Relaxed structures: Fm-3m Co2FeAl(100) on Fm-3m MgS(100)

4 cells of Co2FeAl(100) on 5 of MgS(100), with [01-1] along [01-3]; the film is strained by +2.6% and +2.6% in the plane and −2.9% along its normal. The learned potential PET-MAD placed the film on the substrate, for up to three pairs of terminations. DFT then relaxed up to 6 Å on each side of the interface, with the rest of the substrate held and the rest of the film rigid, and the same atoms of each slab alone.

The interface (20 Al, 40 Co, 20 Fe, 35 Mg and 35 S atoms), relaxed in r2SCAN+rVV10:
150
Lattice="3.6629 7.3259 0 -7.3259 3.6629 0 0 0 43.2" pbc="T T F"
S -1.833 1.828 6.549
S -5.496 5.491 6.549
S -1.833 5.491 6.549
S 1.83 5.491 6.549
S -1.833 9.153 6.549
Mg -3.666 3.662 6.733
Mg -0.003 3.662 6.733
Mg -3.666 7.325 6.733
Mg -0.003 7.325 6.733
Mg 3.66 7.325 6.733
Mg -1.832 1.831 9.161
S -3.664 3.66 9.241
S -0.001 3.66 9.241
Mg -5.495 5.494 9.161
Mg -1.832 5.494 9.161
Mg 1.831 5.494 9.161
S -3.664 7.323 9.241
S -0.001 7.323 9.241
Mg -1.832 9.156 9.161
S -3.664 10.986 9.241
Mg 0 0 11.805
S -1.832 1.831 11.805
Mg -3.663 3.663 11.805
Mg 0 3.663 11.805
S -5.494 5.494 11.805
S -1.832 5.494 11.805
S 1.831 5.494 11.805
Mg -3.663 7.326 11.805
Mg 0 7.326 11.805
S -1.832 9.157 11.805
S 0 0 14.395
Mg -1.832 1.831 14.395
S -3.663 3.663 14.395
S 0 3.663 14.395
Mg -5.494 5.494 14.395
Mg -1.832 5.494 14.395
Mg 1.831 5.494 14.395
S -3.663 7.326 14.395
S 0 7.326 14.395
Mg -1.832 9.157 14.395
Mg 0 0 16.985
S -1.832 1.831 16.985
Mg -3.663 3.663 16.985
Mg 0 3.663 16.985
S -5.494 5.494 16.985
S -1.832 5.494 16.985
S 1.831 5.494 16.985
Mg -3.663 7.326 16.985
Mg 0 7.326 16.985
S -1.832 9.157 16.985
Mg -1.823 1.831 19.588
S -3.679 3.637 19.558
Mg -5.494 5.502 19.588
Mg -1.835 5.486 19.588
Mg 1.822 5.495 19.588
S -0.026 7.341 19.557
S -3.649 7.352 19.557
Mg -1.831 9.156 19.559
S -3.638 10.971 19.558
S 0 3.664 19.695
Mg -0.038 0.256 22.085
Mg -3.407 3.7 22.092
Mg 0.036 7.073 22.085
Mg -3.922 7.289 22.085
S -2.003 1.724 22.161
S -5.388 5.322 22.164
S 2.001 5.603 22.166
S -1.941 5.667 22.163
Mg -0.002 3.665 22.527
S -1.832 9.153 22.751
Co -4.851 3.67 24.108
Co -2.491 7.314 24.11
Co 0.004 8.5 24.113
Co -3.679 9.81 24.108
Co -1.049 1.863 24.19
Co -1.805 4.706 24.189
Co 1.041 5.459 24.192
Co -5.529 6.28 24.19
Fe -0.005 3.664 25.428
Al -2.784 2.9 25.498
Al -6.569 4.549 25.502
Fe -3.668 5.495 25.466
Al -0.769 6.439 25.499
Fe 1.823 7.326 25.464
Al -4.555 8.089 25.5
Fe -1.84 9.157 25.565
Co -0.967 1.853 26.876
Co -4.629 3.698 26.86
Co -1.818 4.62 26.876
Co 0.953 5.472 26.874
Co -5.519 6.366 26.878
Co -2.712 7.291 26.863
Co 0.028 8.288 26.86
Co -3.704 10.026 26.86
Fe -2.758 2.772 28.244
Al -0.006 3.662 28.239
Fe -6.443 4.574 28.244
Al -3.669 5.493 28.248
Fe -0.897 6.414 28.244
Al 1.825 7.325 28.247
Fe -4.581 8.216 28.245
Al -1.838 9.157 28.248
Co -0.922 1.831 29.625
Co -4.585 3.662 29.625
Co -1.838 4.578 29.625
Co 0.909 5.494 29.625
Co -5.501 6.41 29.625
Co -2.754 7.325 29.625
Co -0.006 8.241 29.625
Co -3.669 10.072 29.625
Al -2.754 2.747 30.995
Fe -0.006 3.662 30.995
Al -6.417 4.578 30.995
Fe -3.669 5.494 30.995
Al -0.922 6.41 30.995
Fe 1.825 7.325 30.995
Al -4.585 8.241 30.995
Fe -1.838 9.157 30.995
Co -0.922 1.831 32.366
Co -4.585 3.662 32.366
Co -1.838 4.578 32.366
Co 0.909 5.494 32.366
Co -5.501 6.41 32.366
Co -2.754 7.325 32.366
Co -0.006 8.241 32.366
Co -3.669 10.072 32.366
Fe -2.754 2.747 33.736
Al -0.006 3.662 33.736
Fe -6.417 4.578 33.736
Al -3.669 5.494 33.736
Fe -0.922 6.41 33.736
Al 1.825 7.325 33.736
Fe -4.585 8.241 33.736
Al -1.838 9.157 33.736
Co -0.922 1.831 35.106
Co -4.585 3.662 35.106
Co -1.838 4.578 35.106
Co 0.909 5.494 35.106
Co -5.501 6.41 35.106
Co -2.754 7.325 35.106
Co -0.006 8.241 35.106
Co -3.669 10.072 35.106
Al -2.754 2.747 36.476
Fe -0.006 3.662 36.476
Al -6.417 4.578 36.476
Fe -3.669 5.494 36.476
Al -0.922 6.41 36.476
Fe 1.825 7.325 36.476
Al -4.585 8.241 36.476
Fe -1.838 9.157 36.476

The strained slab of Fm-3m Co2FeAl(100) alone (20 Al, 40 Co and 20 Fe atoms), relaxed in r2SCAN+rVV10:
80
Lattice="3.6629 7.3259 0 -7.3259 3.6629 0 0 0 25.6" pbc="T T F"
Co -0.922 1.824 6.483
Co -4.585 3.656 6.483
Co -1.838 4.572 6.483
Co 0.91 5.487 6.483
Co -5.501 6.403 6.483
Co -2.754 7.319 6.483
Co -0.006 8.234 6.483
Co -3.669 10.066 6.483
Al -2.753 2.74 7.946
Al -6.416 4.572 7.946
Al -0.922 6.403 7.946
Al -4.585 8.235 7.946
Fe -0.006 3.656 7.994
Fe -3.669 5.487 7.994
Fe 1.826 7.319 7.994
Fe -1.838 9.15 7.994
Co -0.922 1.824 9.34
Co -4.585 3.656 9.34
Co -1.838 4.572 9.34
Co 0.91 5.487 9.34
Co -5.5 6.403 9.34
Co -2.753 7.319 9.34
Co -0.006 8.235 9.34
Co -3.669 10.066 9.34
Fe -2.753 2.74 10.733
Al -0.006 3.656 10.739
Fe -6.416 4.572 10.733
Al -3.669 5.487 10.739
Fe -0.922 6.403 10.733
Al 1.825 7.319 10.739
Fe -4.585 8.235 10.733
Al -1.838 9.15 10.739
Co -0.922 1.824 12.115
Co -4.585 3.656 12.115
Co -1.838 4.571 12.115
Co 0.91 5.487 12.115
Co -5.5 6.403 12.115
Co -2.753 7.319 12.115
Co -0.006 8.235 12.115
Co -3.669 10.066 12.115
Al -2.753 2.74 13.485
Fe -0.006 3.656 13.485
Al -6.416 4.572 13.485
Fe -3.669 5.487 13.485
Al -0.922 6.403 13.485
Fe 1.825 7.319 13.485
Al -4.585 8.235 13.485
Fe -1.838 9.15 13.485
Co -0.922 1.824 14.855
Co -4.585 3.656 14.855
Co -1.838 4.571 14.855
Co 0.91 5.487 14.855
Co -5.5 6.403 14.855
Co -2.753 7.319 14.855
Co -0.006 8.235 14.855
Co -3.669 10.066 14.855
Fe -2.753 2.74 16.226
Al -0.006 3.656 16.226
Fe -6.416 4.572 16.226
Al -3.669 5.487 16.226
Fe -0.922 6.403 16.226
Al 1.825 7.319 16.226
Fe -4.585 8.235 16.226
Al -1.838 9.15 16.226
Co -0.922 1.824 17.596
Co -4.585 3.656 17.596
Co -1.838 4.571 17.596
Co 0.91 5.487 17.596
Co -5.5 6.403 17.596
Co -2.753 7.319 17.596
Co -0.006 8.235 17.596
Co -3.669 10.066 17.596
Al -2.753 2.74 18.966
Fe -0.006 3.656 18.966
Al -6.416 4.572 18.966
Fe -3.669 5.487 18.966
Al -0.922 6.403 18.966
Fe 1.825 7.319 18.966
Al -4.585 8.235 18.966
Fe -1.838 9.15 18.966

The interface (20 Al, 40 Co, 20 Fe, 35 Mg and 35 S atoms), relaxed in r2SCAN+rVV10:
150
Lattice="3.6629 7.3259 0 -7.3259 3.6629 0 0 0 44.8" pbc="T T F"
S -1.833 1.828 7.221
S -5.496 5.491 7.221
S -1.833 5.491 7.221
S 1.83 5.491 7.221
S -1.833 9.153 7.221
Mg -3.666 3.662 7.404
Mg -0.003 3.662 7.404
Mg -3.666 7.325 7.404
Mg -0.003 7.325 7.404
Mg 3.66 7.325 7.404
Mg -1.832 1.831 9.832
Mg -5.495 5.494 9.832
Mg -1.832 5.494 9.832
Mg 1.831 5.494 9.832
Mg -1.832 9.156 9.832
S -3.664 3.66 9.912
S -0.001 3.66 9.912
S -3.664 7.323 9.912
S -0.001 7.323 9.912
S -3.664 10.986 9.912
Mg 0 0 12.476
S -1.832 1.831 12.476
Mg -3.663 3.663 12.476
Mg 0 3.663 12.476
S -5.494 5.494 12.476
S -1.832 5.494 12.476
S 1.831 5.494 12.476
Mg -3.663 7.326 12.476
Mg 0 7.326 12.476
S -1.832 9.157 12.476
S 0 0 15.066
Mg -1.832 1.831 15.066
S -3.663 3.663 15.066
S 0 3.663 15.066
Mg -5.494 5.494 15.066
Mg -1.832 5.494 15.066
Mg 1.831 5.494 15.066
S -3.663 7.326 15.066
S 0 7.326 15.066
Mg -1.832 9.157 15.066
Mg 0 0 17.656
S -1.832 1.831 17.656
Mg -3.663 3.663 17.656
Mg 0 3.663 17.656
S -5.494 5.494 17.656
S -1.832 5.494 17.656
S 1.831 5.494 17.656
Mg -3.663 7.326 17.656
Mg 0 7.326 17.656
S -1.832 9.157 17.656
S -3.645 3.647 20.245
S -3.662 7.322 20.236
S -3.658 10.978 20.24
Mg -1.822 1.796 20.254
S -0.001 3.647 20.256
Mg -5.491 5.491 20.255
Mg -1.828 5.482 20.274
Mg 1.824 5.486 20.28
S 0.01 7.309 20.285
Mg -1.807 9.153 20.256
Mg -0.02 3.608 22.825
Mg -7.245 3.653 22.798
Mg -3.653 3.672 22.807
Mg -3.677 7.339 22.765
S -1.809 9.187 22.821
S -1.759 1.748 22.922
S -1.869 5.446 22.863
S -5.497 5.521 22.879
S 1.849 5.457 22.925
Mg -0.012 7.285 22.944
Al -1.316 1.238 25.4
Fe -2.252 3.989 25.44
Fe -5.705 5.784 25.418
Al -4.825 2.964 25.477
Al 0.638 4.972 25.501
Fe -3.966 9.386 25.513
Al -2.957 6.695 25.591
Fe -0.287 7.594 25.702
Co -0.256 3.049 26.662
Co -6.72 3.955 26.662
Co -3.015 2.155 26.82
Co -3.966 4.868 26.798
Co 1.59 6.714 26.815
Co -4.872 7.605 26.784
Co -2.153 8.562 26.845
Co -1.185 5.762 26.859
Fe -1.185 1.226 28.215
Fe -4.877 3.045 28.242
Al -2.093 3.946 28.22
Fe 0.636 4.856 28.24
Al -5.808 5.775 28.192
Al -3.95 9.457 28.243
Fe -3.034 6.689 28.268
Al -0.282 7.622 28.263
Co -3.027 2.131 29.581
Co -0.274 3.034 29.575
Co -6.695 3.96 29.573
Co -3.955 4.867 29.579
Co -1.196 5.776 29.595
Co 1.555 6.704 29.583
Co -4.866 7.603 29.581
Co -2.123 8.535 29.593
Al -1.198 1.204 30.985
Al -4.861 3.036 30.985
Fe -2.114 3.952 30.985
Al 0.633 4.867 30.985
Fe -5.777 5.783 30.985
Al -3.03 6.699 30.985
Fe -0.283 7.615 30.985
Fe -3.946 9.446 30.985
Co -3.03 2.12 32.355
Co -0.283 3.036 32.355
Co -6.693 3.952 32.355
Co -3.946 4.867 32.355
Co -1.198 5.783 32.355
Co 1.549 6.699 32.355
Co -4.861 7.615 32.355
Co -2.114 8.53 32.355
Fe -1.198 1.204 33.725
Fe -4.861 3.036 33.725
Al -2.114 3.952 33.725
Fe 0.633 4.867 33.725
Al -5.777 5.783 33.725
Fe -3.03 6.699 33.725
Al -0.283 7.615 33.725
Al -3.946 9.446 33.725
Co -3.03 2.12 35.095
Co -0.283 3.036 35.095
Co -6.693 3.952 35.095
Co -3.946 4.867 35.095
Co -1.198 5.783 35.095
Co 1.549 6.699 35.095
Co -4.861 7.615 35.095
Co -2.114 8.53 35.095
Al -1.198 1.204 36.466
Al -4.861 3.036 36.466
Fe -2.114 3.952 36.466
Al 0.633 4.867 36.466
Fe -5.777 5.783 36.466
Al -3.03 6.699 36.466
Fe -0.283 7.615 36.466
Fe -3.946 9.446 36.466
Co -3.03 2.12 37.836
Co -0.283 3.036 37.836
Co -6.693 3.952 37.836
Co -3.946 4.867 37.836
Co -1.198 5.783 37.836
Co 1.549 6.699 37.836
Co -4.861 7.615 37.836
Co -2.114 8.53 37.836

The strained slab of Fm-3m Co2FeAl(100) alone (20 Al, 40 Co and 20 Fe atoms), relaxed in r2SCAN+rVV10:
80
Lattice="3.6629 7.3259 0 -7.3259 3.6629 0 0 0 25.6" pbc="T T F"
Al -1.098 0.993 6.58
Al -4.761 2.824 6.58
Al 0.733 4.655 6.58
Al -2.93 6.487 6.58
Fe -2.013 3.74 6.665
Fe -5.676 5.571 6.665
Fe -0.182 7.403 6.665
Fe -3.845 9.234 6.665
Co -2.93 1.908 7.883
Co -0.182 2.824 7.883
Co -6.593 3.74 7.883
Co -3.845 4.655 7.883
Co -1.098 5.571 7.883
Co 1.65 6.487 7.883
Co -4.761 7.403 7.883
Co -2.014 8.318 7.883
Fe -1.098 0.992 9.368
Fe -4.761 2.824 9.368
Al -2.014 3.74 9.352
Fe 0.734 4.655 9.368
Al -5.676 5.571 9.352
Fe -2.929 6.487 9.368
Al -0.182 7.403 9.352
Al -3.845 9.234 9.352
Co -2.929 1.908 10.706
Co -0.182 2.824 10.706
Co -6.592 3.74 10.706
Co -3.845 4.655 10.706
Co -1.098 5.571 10.706
Co 1.649 6.487 10.706
Co -4.761 7.403 10.706
Co -2.014 8.318 10.706
Al -1.098 0.992 12.115
Al -4.761 2.824 12.115
Fe -2.014 3.74 12.115
Al 0.734 4.655 12.115
Fe -5.676 5.571 12.115
Al -2.929 6.487 12.115
Fe -0.182 7.403 12.115
Fe -3.845 9.234 12.115
Co -2.929 1.908 13.485
Co -0.182 2.824 13.485
Co -6.592 3.74 13.485
Co -3.845 4.655 13.485
Co -1.098 5.571 13.485
Co 1.649 6.487 13.485
Co -4.761 7.403 13.485
Co -2.014 8.318 13.485
Fe -1.098 0.992 14.855
Fe -4.761 2.824 14.855
Al -2.014 3.74 14.855
Fe 0.734 4.655 14.855
Al -5.676 5.571 14.855
Fe -2.929 6.487 14.855
Al -0.182 7.403 14.855
Al -3.845 9.234 14.855
Co -2.929 1.908 16.226
Co -0.182 2.824 16.226
Co -6.592 3.74 16.226
Co -3.845 4.655 16.226
Co -1.098 5.571 16.226
Co 1.649 6.487 16.226
Co -4.761 7.403 16.226
Co -2.014 8.318 16.226
Al -1.098 0.992 17.596
Al -4.761 2.824 17.596
Fe -2.014 3.74 17.596
Al 0.734 4.655 17.596
Fe -5.676 5.571 17.596
Al -2.929 6.487 17.596
Fe -0.182 7.403 17.596
Fe -3.845 9.234 17.596
Co -2.929 1.908 18.966
Co -0.182 2.824 18.966
Co -6.592 3.74 18.966
Co -3.845 4.655 18.966
Co -1.098 5.571 18.966
Co 1.649 6.487 18.966
Co -4.761 7.403 18.966
Co -2.014 8.318 18.966
